Relaxed surfaces of HfPt4S6 (C2/m)

Miller indices refer to the conventional cell with roughly a = 12.4 Å, b = 7.2 Å, c = 6.1 Å, beta = 111.2°. A slab's termination, or an adsorbate's site, needn't be the most stable one. Unless it was free, the lattice is the bulk crystal's, which may come from another functional.

A (111) slab (6 Hf, 24 Pt and 36 S atoms), relaxed in r2SCAN+D4 with the first 26 atoms held:
66
Lattice="7.0305 0 0 2.8128 18.2629 0 0 0 26.7365" pbc="T T F"
Pt 1.576 2.184 11.412
Pt 5.091 2.184 11.412
Pt 2.982 11.315 11.412
Pt 6.498 11.315 11.412
S 1.235 4.493 11.706
S 5.004 4.539 11.685
S 2.641 13.624 11.706
S 6.41 13.671 11.685
S 3.362 1.878 12.912
S 4.769 11.009 12.912
Hf 3.152 4.368 13.368
Pt 6.667 4.368 13.368
Pt 3.855 8.934 13.368
Hf 4.558 13.5 13.368
Pt 8.074 13.5 13.368
Pt 5.262 18.065 13.368
S 2.942 6.858 13.825
S 4.348 15.99 13.825
S 5.069 4.243 15.03
S 6.476 13.375 15.03
S 1.3 4.197 15.051
S 2.707 13.328 15.051
Pt 1.213 6.552 15.324
Pt 4.728 6.552 15.324
Pt 2.619 15.684 15.324
Pt 6.134 15.684 15.324
S 2.529 14.885 7.488
S 4.997 0.003 7.71
S 6.093 9.042 7.736
S 4.7 18.064 8.072
S 2.92 8.088 8.173
Pt 8.021 16.146 8.48
S 1.317 6.775 8.82
Pt 3.916 16.009 8.786
Hf 7.779 9.213 9.341
Pt 2.311 13.874 9.433
Hf 6.749 0.078 9.47
Pt 0.87 4.768 9.548
Pt 4.673 8.713 9.617
Pt 6.448 18.126 9.62
S 6.837 2.578 9.842
S 8.254 11.655 9.862
S 4.687 18.089 11.137
S 6.366 8.947 11.241
S 3.037 8.983 11.192
S 8.07 18.083 11.375
S 9.484 18.047 15.361
S 4.673 8.884 15.545
S 8.375 8.921 15.495
S 5.836 18.042 15.599
S 6.487 6.213 16.875
S 7.904 15.29 16.895
Pt 3.037 9.154 17.12
Pt 4.075 18.005 17.117
Pt 6.841 13.099 17.188
Pt 5.399 3.994 17.304
Hf 7.992 17.789 17.267
Hf 6.962 8.654 17.396
S 6.393 11.092 17.916
Pt 3.794 1.859 17.95
Pt 6.72 1.721 18.257
S 4.79 9.78 18.564
S 5.823 18.066 18.665
S 1.617 8.826 19
S 9.744 17.865 19.026
S 5.181 2.983 19.248
